Relaxed structures from a DFT study of an O vacancy near the interface of HfO2 on GaN(0001)

They can include metastable forms and reference structures, such as a clean host or a free molecule. Learned potentials proposed many of the starting structures, and made any amorphous part.

A periodic cell (Ga75H4Hf36N75O72, charge -1, net moment 1 μB), relaxed in r2SCAN:
262
Lattice="11.4785 0 0 -0.4415 11.47 0 0.3635 -0.1144 23.3649" pbc="T T T"
N 6.724 0.424 0.068
N 8.952 2.6 0.064
N 5.776 3.385 0.064
N 2.566 3.977 0.097
N 10.976 4.721 0.135
N 4.89 6.383 0.102
N 1.836 7.023 0.125
N 10.258 7.87 0.08
N 1.004 10.251 0.098
N 0.577 1.585 0.165
N 7.006 8.636 0.19
N 4.168 9.347 0.196
N 8.012 5.636 0.256
N 9.332 10.926 0.309
N 3.674 0.978 0.355
Ga 4.369 4.572 0.717
Ga 0.558 8.429 0.697
Ga 8.823 9.076 0.711
Ga 8.487 0.845 0.779
Ga 10.738 2.907 0.812
Ga 7.547 3.788 0.775
Ga 1.258 5.261 0.791
Ga 9.837 6.11 0.817
Ga 5.845 10.08 0.833
Ga 2.804 10.595 0.762
Ga 5.397 1.631 0.861
Ga 2.248 2.201 0.888
Ga 6.635 6.86 0.936
Ga 3.553 7.607 0.883
Ga -0.334 11.386 0.974
N 8.467 0.766 2.742
N 7.573 3.818 2.742
N 4.44 4.578 2.71
N 0.511 8.396 2.696
N 8.881 9.139 2.711
N 2.729 10.67 2.749
N 5.38 1.545 2.793
N 2.267 2.26 2.821
N 10.675 3.004 2.778
N 1.353 5.32 2.751
N 9.775 6.105 2.769
N 6.663 6.86 2.838
N 3.575 7.625 2.808
N 5.824 9.98 2.785
N -0.377 11.417 2.87
Ga 6.711 0.276 3.426
Ga 3.609 0.982 3.402
Ga 8.899 2.538 3.407
Ga 5.795 3.34 3.391
Ga 2.692 4.062 3.398
Ga 11.08 4.804 3.408
Ga 8.018 5.592 3.424
Ga 4.886 6.338 3.424
Ga 1.793 7.108 3.393
Ga 10.221 7.899 3.378
Ga 7.13 8.67 3.406
Ga 4.056 9.422 3.401
Ga 0.98 10.142 3.421
Ga 9.307 10.915 3.407
Ga 0.502 1.749 3.458
N 5.801 3.316 5.346
N 10.209 7.891 5.349
N 6.698 0.244 5.37
N 3.598 0.994 5.354
N 0.491 1.764 5.397
N 8.892 2.532 5.37
N 2.699 4.068 5.356
N 11.082 4.821 5.372
N 8.006 5.598 5.375
N 4.906 6.359 5.37
N 1.806 7.116 5.355
N 7.126 8.655 5.364
N 4.044 9.411 5.358
N 0.949 10.164 5.375
N 9.318 10.932 5.364
Ga 11.529 -0.03 5.998
Ga 8.457 0.746 6.018
Ga 5.367 1.519 5.97
Ga 2.269 2.272 5.978
Ga 10.65 3.045 6.034
Ga 7.57 3.813 5.999
Ga 4.468 4.577 5.987
Ga 1.367 5.337 6.003
Ga 9.771 6.112 6.012
Ga 6.675 6.877 6.006
Ga 3.574 7.634 5.993
Ga 0.486 8.386 6.013
Ga 8.885 9.156 6.023
Ga 5.804 9.925 6.005
Ga 2.718 10.679 5.996
N 5.373 1.506 7.914
N 2.264 2.272 7.924
N 4.476 4.58 7.931
N 2.708 10.683 7.947
N 11.524 -0.011 7.954
N 8.455 0.737 7.976
N 10.653 3.049 8.01
N 7.574 3.813 7.955
N 1.363 5.34 7.971
N 9.757 6.113 7.979
N 6.668 6.886 7.97
N 3.566 7.637 7.955
N 0.474 8.389 7.973
N 8.878 9.167 7.985
N 5.794 9.92 7.96
Ga 3.606 1.009 8.536
Ga 5.797 3.287 8.537
Ga 2.711 4.053 8.534
Ga 6.68 0.229 8.589
Ga 0.517 1.757 8.599
Ga 8.874 2.519 8.603
Ga 11.073 4.851 8.633
Ga 7.986 5.607 8.603
Ga 4.896 6.368 8.581
Ga 1.808 7.127 8.601
Ga 10.183 7.892 8.645
Ga 7.116 8.668 8.647
Ga 4.033 9.413 8.6
Ga 0.93 10.187 8.562
Ga 9.339 10.938 8.645
N 6.683 0.223 10.541
N 3.626 1.017 10.464
N 5.797 3.275 10.467
N 2.738 4.04 10.471
N 4.868 6.372 10.542
N 0.925 10.2 10.501
N 0.547 1.765 10.582
N 8.864 2.502 10.59
N 11.071 4.86 10.643
N 7.954 5.609 10.565
N 1.787 7.12 10.589
N 10.174 7.897 10.606
N 7.103 8.688 10.612
N 4.02 9.417 10.567
N 9.36 10.944 10.615
Ga 2.35 2.276 11.129
Ga 10.656 3.035 11.084
Ga 7.517 3.812 11.101
Ga 4.498 4.554 11.083
Ga 1.429 5.279 11.111
Ga 0.459 8.449 11.12
Ga 2.694 10.724 11.076
Ga 8.427 0.681 11.184
Ga 5.375 1.514 11.156
Ga 6.634 6.908 11.18
Ga 3.555 7.647 11.191
Ga 11.565 -0.024 11.253
Ga 9.691 6.138 11.298
Ga 5.763 9.962 11.262
Ga 8.87 9.169 11.359
O 10.581 2.782 12.939
O 4.722 4.386 12.926
O 1.95 5.217 12.923
H 8.857 9.264 12.91
O 2.518 11.011 12.867
O 5.327 1.37 12.964
O 2.486 2.392 13.037
O 7.44 3.732 12.982
O 6.246 6.936 13.028
O 0.653 8.616 12.995
O 0.331 0.038 13.132
O 8.306 0.617 13.118
O 9.288 6.295 13.078
O 3.403 7.776 13.103
O 5.632 10.008 13.136
Hf 8.765 2.521 13.873
Hf 1.529 7 13.87
Hf 0.649 1.865 14.007
Hf 3.94 0.796 14.179
Hf 6.265 5.187 14.17
Hf 5.11 8.225 14.179
Hf 3.236 4.195 14.267
Hf 1.26 10.158 14.338
O 11.445 5.976 14.724
Hf 6.942 11.12 14.684
Hf 9.416 6.16 15.008
O 6.863 9.04 14.959
O 1.91 0.756 15.142
O 9.083 4.073 15.074
O 3.151 10.38 15.137
O 1.44 3.335 15.253
O 2.525 5.864 15.346
O 10.484 1.77 15.376
O 7.772 1.721 15.528
O 3.978 2.508 15.458
O 1.488 8.239 15.468
O 5.586 0.393 15.562
O 7.43 6.323 15.6
O -0.12 10.13 15.803
O 6.045 4.115 15.855
O 8.574 10.718 15.914
O 4.336 8.346 16.117
O 9.705 7.928 16.236
Hf 0.707 4.929 16.334
Hf 10.749 0.147 16.694
Hf 6.022 2.229 16.724
Hf 7.842 8.806 16.658
Hf 9.394 3.105 16.909
O 9.995 5.271 16.89
Hf 4.207 10.374 16.872
Hf 3.001 7.09 16.976
Hf 2.533 2.208 17.055
O 6.252 10.158 17.131
Hf 0.023 8.555 17.176
O 4.677 5.858 17.298
O 2.445 4.356 17.355
Hf 6.707 5.448 17.451
O 0.803 6.589 17.475
O 0.87 1.184 17.566
O 7.578 3.429 17.613
O 11.39 3.591 17.621
O 3.569 0.496 17.706
O 2.111 8.907 17.829
O 6.901 7.501 17.93
O 9.825 1.401 18.056
O 4.429 2.811 18.112
O 10.686 10.172 18.211
O 6.146 0.917 18.357
O 8.228 9.563 18.659
Hf 3.843 4.73 18.795
O 8.422 5.793 18.842
Hf 10.392 5.593 18.875
O 4.457 9.832 18.858
O 3.088 6.714 19.051
O 10.511 7.621 19.104
Hf 11.536 2.248 19.207
Hf 6.413 10.562 19.161
O 2.125 2.736 19.315
O 5.873 4.831 19.257
Hf 4.341 1.118 19.635
O 10.063 3.696 19.646
Hf 7.913 7.58 19.736
Hf 2.872 8.911 19.695
Hf 9.675 10.468 19.947
O 11.42 0.56 20.331
O 2.379 10.714 20.348
O 8.382 0.158 20.43
O 6.462 8.924 20.449
O 5.733 0.043 20.743
O 5.547 2.491 20.7
O 1.356 5.133 20.74
O 1.382 7.898 20.835
O 3.9 4.696 20.947
O 9.072 8.73 20.983
O 10.052 5.895 21.072
O 4.018 7.912 21.104
Hf 6.154 4.397 21.182
O 6.889 6.452 21.177
O 11.195 9.849 21.23
O 2.963 1.487 21.314
O 11.678 2.86 21.29
O 7.929 3.413 21.264
Hf 10.873 7.814 21.286
Hf 2.142 3.348 21.429
Hf 2.654 6.434 21.43
Hf 7.11 1.332 21.491
Hf 1.468 -0.072 21.616
Hf 9.989 3.918 21.683
Hf 5.78 8.028 22.069
H 8.275 5.76 22.63
H 3.993 0.966 22.702
H 9.793 10.825 22.662

A periodic cell (Ga75H4Hf36N75O72), relaxed in r2SCAN:
262
Lattice="11.4785 0 0 -0.4415 11.47 0 0.3635 -0.1144 23.3649" pbc="T T T"
N 6.721 0.424 0.082
N 8.947 2.599 0.065
N 5.78 3.372 0.06
N 2.567 3.981 0.096
N 10.978 4.72 0.136
N 4.888 6.389 0.115
N 1.835 7.024 0.146
N 10.254 7.869 0.087
N 0.997 10.252 0.113
N 0.573 1.592 0.174
N 7.005 8.643 0.198
N 4.163 9.35 0.206
N 8.009 5.639 0.263
N 9.331 10.93 0.321
N 3.669 0.979 0.365
Ga 4.376 4.569 0.711
Ga 0.552 8.43 0.705
Ga 8.824 9.079 0.72
Ga 8.484 0.845 0.79
Ga 10.733 2.91 0.817
Ga 7.546 3.791 0.775
Ga 1.258 5.259 0.801
Ga 9.836 6.108 0.82
Ga 5.842 10.085 0.844
Ga 2.797 10.598 0.772
Ga 5.393 1.627 0.873
Ga 2.246 2.204 0.893
Ga 6.635 6.864 0.939
Ga 3.552 7.609 0.898
Ga -0.337 11.391 0.985
N 7.573 3.821 2.744
N 4.442 4.58 2.708
N 0.51 8.399 2.704
N 8.88 9.143 2.717
N 8.465 0.768 2.752
N 5.378 1.547 2.803
N 2.266 2.264 2.827
N 10.673 3.007 2.782
N 1.354 5.322 2.758
N 9.776 6.107 2.773
N 6.663 6.864 2.84
N 3.574 7.629 2.819
N 5.823 9.983 2.794
N 2.728 10.673 2.76
N -0.378 11.421 2.88
Ga 6.709 0.279 3.437
Ga 3.607 0.987 3.41
Ga 8.897 2.542 3.412
Ga 5.795 3.343 3.395
Ga 2.696 4.066 3.402
Ga 11.08 4.807 3.412
Ga 8.017 5.595 3.426
Ga 4.887 6.34 3.426
Ga 1.792 7.111 3.401
Ga 10.219 7.902 3.383
Ga 7.13 8.673 3.412
Ga 4.056 9.427 3.412
Ga 0.979 10.145 3.427
Ga 9.305 10.917 3.417
Ga 0.5 1.754 3.464
N 5.8 3.323 5.346
N 10.207 7.9 5.35
N 6.696 0.25 5.379
N 3.599 1.002 5.361
N 0.49 1.769 5.402
N 8.891 2.538 5.371
N 2.702 4.075 5.359
N 11.084 4.825 5.373
N 8.005 5.604 5.373
N 4.906 6.366 5.367
N 1.806 7.121 5.361
N 7.126 8.66 5.363
N 4.046 9.417 5.365
N 0.949 10.169 5.379
N 9.316 10.934 5.371
Ga 11.528 -0.027 6
Ga 8.457 0.752 6.024
Ga 5.369 1.529 5.979
Ga 2.269 2.281 5.982
Ga 10.649 3.051 6.034
Ga 7.568 3.82 6.003
Ga 4.472 4.588 5.993
Ga 1.37 5.341 6.008
Ga 9.771 6.119 6.009
Ga 6.673 6.884 6.013
Ga 3.577 7.638 6.001
Ga 0.485 8.39 6.016
Ga 8.879 9.157 6.037
Ga 5.81 9.928 6.016
Ga 2.718 10.685 5.999
N 5.375 1.522 7.923
N 2.264 2.285 7.926
N 7.573 3.819 7.95
N 4.482 4.596 7.93
N 2.707 10.692 7.946
N 11.523 -0.011 7.954
N 8.459 0.745 7.978
N 10.653 3.054 8.005
N 1.369 5.344 7.974
N 9.767 6.123 7.962
N 6.667 6.893 7.96
N 3.57 7.646 7.956
N 0.474 8.395 7.971
N 8.87 9.164 7.995
N 5.805 9.923 7.966
Ga 3.606 1.019 8.53
Ga 2.728 4.066 8.54
Ga 6.681 0.234 8.589
Ga 0.515 1.759 8.589
Ga 8.871 2.531 8.602
Ga 5.798 3.312 8.55
Ga 11.071 4.86 8.625
Ga 7.989 5.625 8.604
Ga 4.911 6.383 8.617
Ga 1.811 7.137 8.6
Ga 4.042 9.425 8.591
Ga 0.93 10.188 8.563
Ga 9.335 10.935 8.646
Ga 10.182 7.896 8.652
Ga 7.108 8.649 8.7
N 6.68 0.246 10.538
N 3.622 1.03 10.457
N 5.796 3.32 10.487
N 2.758 4.049 10.48
N 7.989 5.62 10.517
N 4.029 9.445 10.547
N 0.927 10.197 10.502
N 0.544 1.76 10.568
N 8.868 2.514 10.585
N 11.078 4.861 10.627
N 4.86 6.395 10.553
N 1.779 7.134 10.582
N 10.171 7.904 10.611
N 9.356 10.948 10.612
N 7.089 8.671 10.652
Ga 5.377 1.546 11.128
Ga 2.338 2.285 11.098
Ga 10.664 3.039 11.072
Ga 7.536 3.863 11.079
Ga 4.514 4.608 11.127
Ga 1.428 5.289 11.072
Ga 0.45 8.451 11.136
Ga 2.699 10.731 11.056
Ga 11.561 -0.033 11.241
Ga 8.43 0.697 11.164
Ga 3.566 7.673 11.159
Ga 9.676 6.14 11.283
Ga 5.776 9.968 11.26
Ga 8.846 9.165 11.364
Ga 6.649 6.864 11.518
O 5.277 1.531 12.938
O 10.62 2.752 12.927
O 1.908 5.19 12.894
H 8.861 9.292 12.918
O 2.53 11.013 12.853
O 2.429 2.415 13.019
O 7.502 3.799 12.965
O 4.691 4.501 13.033
O 3.303 7.936 13.031
O 0.602 8.588 13.024
O 0.341 -0.019 13.126
O 8.316 0.664 13.096
O 9.319 6.266 13.091
O 5.578 10.206 13.132
Hf 8.783 2.569 13.842
Hf 1.571 6.982 13.846
Hf 0.617 1.779 14.026
Hf 3.993 0.776 14.144
Hf 6.359 5.377 14.058
Hf 3.124 4.074 14.192
Hf 4.777 8.627 14.329
Hf 1.303 10.116 14.328
O 5.106 6.728 14.548
O 0.028 5.984 14.741
Hf 6.977 11.171 14.657
O 6.73 9.095 14.948
Hf 9.506 6.186 15.022
O 3.357 10.276 15.033
O 2.001 0.687 15.099
O 9.195 4.074 15.066
O 1.421 3.274 15.259
O 2.59 5.782 15.3
O 10.496 1.711 15.364
O 3.963 2.505 15.442
O 1.615 8.223 15.446
O 5.621 0.458 15.539
O 7.809 1.768 15.519
O 7.545 6.348 15.594
O 6.015 4.179 15.683
O -0.053 10.119 15.82
O 8.579 10.681 15.867
O 9.707 7.952 16.235
Hf 0.714 4.902 16.346
O 4.294 8.481 16.377
Hf 7.797 8.787 16.602
Hf 10.733 0.102 16.703
Hf 5.994 2.308 16.65
Hf 9.379 3.085 16.893
O 10.026 5.277 16.909
Hf 4.281 10.496 16.945
Hf 2.985 7.091 16.967
Hf 2.51 2.207 17.062
O 4.653 5.825 17.249
Hf 0.029 8.549 17.225
O 6.296 10.199 17.165
O 2.414 4.347 17.385
Hf 6.671 5.484 17.375
O 0.828 6.583 17.436
O 0.858 1.149 17.54
O 7.532 3.488 17.536
O 11.383 3.523 17.569
O 3.516 0.514 17.72
O 6.849 7.511 17.894
O 2.004 8.893 17.902
O 9.8 1.381 18.039
O 4.439 2.844 18.072
O 10.657 10.164 18.223
O 6.066 0.896 18.282
O 8.216 9.54 18.657
Hf 3.841 4.75 18.79
O 8.412 5.836 18.831
Hf 10.365 5.609 18.883
O 4.44 9.899 18.897
O 3.105 6.727 19.029
O 10.586 7.623 19.104
Hf 11.531 2.227 19.188
O 5.881 4.877 19.224
Hf 6.425 10.593 19.187
O 2.134 2.681 19.3
Hf 4.34 1.151 19.624
O 10.068 3.691 19.623
Hf 7.854 7.604 19.713
Hf 2.866 8.911 19.702
Hf 9.656 10.457 19.956
O 11.407 0.549 20.323
O 8.375 0.176 20.433
O 2.352 10.694 20.38
O 6.433 8.951 20.459
O 5.741 0.092 20.746
O 5.566 2.52 20.658
O 1.399 5.117 20.721
O 3.929 4.696 20.946
O 1.39 7.889 20.87
O 9.061 8.697 20.959
Hf 6.156 4.428 21.137
O 10.075 5.88 21.078
O 4.021 7.892 21.106
O 6.872 6.472 21.179
O 2.974 1.485 21.325
O 11.685 2.854 21.272
O 7.937 3.431 21.258
Hf 10.873 7.81 21.288
O 11.167 9.848 21.257
Hf 2.147 3.338 21.43
Hf 7.11 1.368 21.513
Hf 2.66 6.432 21.458
Hf 1.453 -0.074 21.624
Hf 9.996 3.91 21.671
Hf 5.77 8.038 22.084
H 8.278 5.758 22.635
H 3.988 0.965 22.711
H 9.796 10.829 22.674

A periodic cell (Ga75H4Hf36N75O72, charge +2), relaxed in r2SCAN:
262
Lattice="11.4785 0 0 -0.4415 11.47 0 0.3635 -0.1144 23.3649" pbc="T T T"
N 6.722 0.437 0.067
N 8.947 2.615 0.064
N 5.773 3.409 0.062
N 2.567 4.006 0.103
N 10.973 4.735 0.133
N 4.878 6.412 0.13
N 10.263 7.877 0.069
N 1.005 10.264 0.102
N 0.583 1.624 0.155
N 1.836 7.04 0.184
N 7.016 8.653 0.202
N 4.164 9.362 0.205
N 8.01 5.651 0.262
N 9.337 10.944 0.31
N 3.67 0.997 0.361
Ga 4.372 4.591 0.733
Ga 0.547 8.446 0.717
Ga 8.838 9.088 0.717
Ga 8.487 0.858 0.785
Ga 10.731 2.927 0.817
Ga 7.545 3.805 0.78
Ga 1.246 5.268 0.822
Ga 9.835 6.122 0.823
Ga 5.849 10.099 0.849
Ga 2.8 10.615 0.777
Ga 5.396 1.65 0.861
Ga 2.248 2.22 0.901
Ga 3.554 7.63 0.93
Ga 6.64 6.874 0.951
Ga -0.329 11.419 0.963
N 8.463 0.774 2.75
N 4.437 4.59 2.726
N 0.503 8.407 2.715
N 8.881 9.148 2.719
N 5.376 1.556 2.796
N 2.264 2.274 2.832
N 10.668 3.016 2.787
N 7.569 3.828 2.751
N 1.346 5.328 2.776
N 9.77 6.114 2.779
N 3.57 7.639 2.844
N 5.82 9.989 2.798
N 2.725 10.681 2.763
N 6.66 6.871 2.853
N -0.378 11.432 2.866
Ga 6.706 0.288 3.432
Ga 3.606 0.995 3.409
Ga 8.893 2.547 3.413
Ga 5.791 3.348 3.399
Ga 2.689 4.073 3.413
Ga 11.071 4.813 3.422
Ga 8.014 5.599 3.434
Ga 4.885 6.348 3.44
Ga 1.783 7.118 3.412
Ga 10.214 7.906 3.392
Ga 7.13 8.681 3.416
Ga 4.053 9.437 3.422
Ga 0.971 10.155 3.427
Ga 9.307 10.924 3.408
Ga 0.496 1.761 3.463
N 6.688 0.249 5.379
N 3.591 1 5.364
N 0.483 1.768 5.406
N 8.883 2.537 5.382
N 5.793 3.321 5.357
N 2.691 4.075 5.373
N 11.072 4.827 5.389
N 7.996 5.601 5.391
N 4.9 6.366 5.386
N 1.796 7.12 5.378
N 10.197 7.893 5.367
N 7.12 8.661 5.378
N 4.038 9.417 5.379
N 0.937 10.166 5.386
N 9.312 10.931 5.37
Ga 11.519 -0.027 6
Ga 8.451 0.745 6.015
Ga 5.36 1.524 5.975
Ga 2.261 2.278 5.983
Ga 10.644 3.049 6.035
Ga 7.559 3.816 6.01
Ga 4.462 4.583 5.992
Ga 1.358 5.338 6.017
Ga 9.759 6.115 6.023
Ga 6.667 6.884 6.016
Ga 3.566 7.637 6.003
Ga 0.473 8.388 6.025
Ga 8.877 9.158 6.039
Ga 5.8 9.931 6.014
Ga 2.706 10.684 5.996
N 5.364 1.51 7.925
N 2.257 2.276 7.935
N 4.469 4.586 7.939
N 2.692 10.679 7.949
N 11.51 -0.016 7.962
N 8.448 0.726 7.976
N 10.648 3.049 8.015
N 7.56 3.808 7.979
N 1.351 5.331 7.996
N 9.74 6.107 7.997
N 6.655 6.889 7.987
N 3.556 7.63 7.972
N 0.453 8.38 7.994
N 8.867 9.156 8.014
N 5.788 9.92 7.978
Ga 3.595 1.003 8.526
Ga 5.773 3.294 8.548
Ga 2.716 4.054 8.546
Ga 6.673 0.234 8.587
Ga 0.509 1.751 8.591
Ga 8.874 2.504 8.583
Ga 11.055 4.849 8.641
Ga 7.967 5.609 8.61
Ga 4.889 6.364 8.594
Ga 1.794 7.121 8.604
Ga 4.02 9.414 8.588
Ga 0.914 10.18 8.562
Ga 10.166 7.876 8.675
Ga 7.103 8.663 8.667
Ga 9.327 10.932 8.653
N 3.611 1.004 10.455
N 5.766 3.29 10.492
N 2.763 4.042 10.494
N 0.903 10.181 10.504
N 6.673 0.235 10.55
N 0.54 1.755 10.581
N 8.874 2.475 10.565
N 7.911 5.602 10.585
N 4.861 6.373 10.569
N 1.772 7.105 10.598
N 4.003 9.417 10.557
N 9.341 10.933 10.633
N 11.039 4.857 10.668
N 10.146 7.857 10.659
N 7.079 8.679 10.659
Ga 7.526 3.768 11.024
Ga 5.351 1.517 11.146
Ga 2.342 2.269 11.09
Ga 10.653 3.022 11.078
Ga 1.411 5.259 11.093
Ga 0.441 8.429 11.126
Ga 2.671 10.717 11.063
Ga 11.553 -0.039 11.249
Ga 8.416 0.677 11.202
Ga 4.512 4.58 11.173
Ga 6.601 6.906 11.226
Ga 3.54 7.649 11.164
Ga 5.737 9.979 11.232
Ga 9.63 6.105 11.357
Ga 8.86 9.164 11.388
O 10.621 2.783 12.943
O 7.532 3.597 12.899
O 1.961 5.146 12.893
H 8.872 9.23 12.94
O 2.521 11.001 12.859
O 5.268 1.472 12.951
O 2.484 2.401 13.017
O 0.68 8.567 12.995
O 0.328 0.007 13.132
O 4.837 4.559 13.095
O 9.01 6.122 13.147
O 3.458 7.741 13.078
O 5.536 10.094 13.124
O 8.294 0.629 13.162
O 6.202 6.899 13.154
Hf 1.622 6.957 13.828
Hf 8.872 2.459 13.927
Hf 0.672 1.815 13.999
Hf 6.769 5.081 14.056
Hf 5.151 8.391 14.092
Hf 3.97 0.753 14.175
Hf 3.222 4.058 14.188
Hf 1.292 10.108 14.326
O 0.008 5.939 14.658
Hf 6.999 11.153 14.806
O 6.936 9.075 14.888
O 1.954 0.727 15.123
O 8.825 4.139 15.057
Hf 9.518 6.211 15.074
O 3.209 10.317 15.102
O 1.472 3.299 15.23
O 2.71 5.796 15.236
O 10.484 1.814 15.364
O 1.567 8.19 15.423
O 3.993 2.495 15.456
O 5.594 0.419 15.553
O 7.83 1.718 15.615
O 7.498 6.424 15.628
O 6.025 4.206 15.65
O -0.053 10.117 15.816
O 8.631 10.698 15.943
O 4.429 8.294 16.013
Hf 0.743 4.878 16.319
O 9.754 7.935 16.259
Hf 7.835 8.749 16.643
Hf 10.792 0.121 16.712
Hf 5.978 2.252 16.713
O 10.041 5.222 16.832
Hf 9.339 3.085 16.94
Hf 3.035 7.078 16.902
Hf 4.213 10.361 16.87
O 6.282 10.181 17.047
Hf 2.543 2.2 17.074
O 4.674 5.806 17.208
Hf 0.104 8.547 17.202
O 2.45 4.352 17.342
O 0.898 6.584 17.342
Hf 6.664 5.49 17.4
O 0.887 1.165 17.564
O 7.496 3.49 17.562
O 11.407 3.556 17.587
O 3.597 0.495 17.697
O 2.193 8.926 17.771
O 6.808 7.526 17.929
O 9.819 1.405 18.034
O 4.45 2.838 18.088
O 10.69 10.167 18.207
O 6.161 0.919 18.3
O 8.219 9.536 18.631
Hf 3.831 4.754 18.807
O 8.454 5.889 18.762
O 4.513 9.778 18.82
Hf 10.387 5.607 18.866
O 3.126 6.726 18.964
O 10.781 7.597 19.067
Hf 6.431 10.575 19.126
Hf 11.541 2.248 19.202
O 5.871 4.899 19.239
O 2.138 2.741 19.297
Hf 4.35 1.13 19.644
O 10.036 3.692 19.591
Hf 2.922 8.852 19.676
Hf 7.803 7.589 19.756
Hf 9.683 10.448 19.939
O 11.44 0.544 20.314
O 2.415 10.666 20.331
O 8.394 0.146 20.412
O 6.458 8.974 20.494
O 5.748 0.049 20.701
O 5.567 2.491 20.673
O 1.43 5.14 20.774
O 1.465 7.888 20.887
O 9.116 8.65 20.882
O 3.938 4.677 20.953
O 10.086 5.878 21.02
O 4.065 7.847 21.072
O 7.931 3.406 21.247
Hf 6.145 4.399 21.169
O 6.87 6.456 21.203
O 11.199 9.825 21.22
O 2.972 1.474 21.287
O 11.664 2.882 21.251
Hf 10.933 7.788 21.263
Hf 7.128 1.328 21.483
Hf 2.137 3.339 21.456
Hf 2.703 6.424 21.541
Hf 1.059 11.353 21.588
Hf 9.978 3.913 21.664
Hf 5.772 8.057 22.118
H 8.266 5.777 22.637
H 3.987 0.98 22.708
H 9.793 10.851 22.663
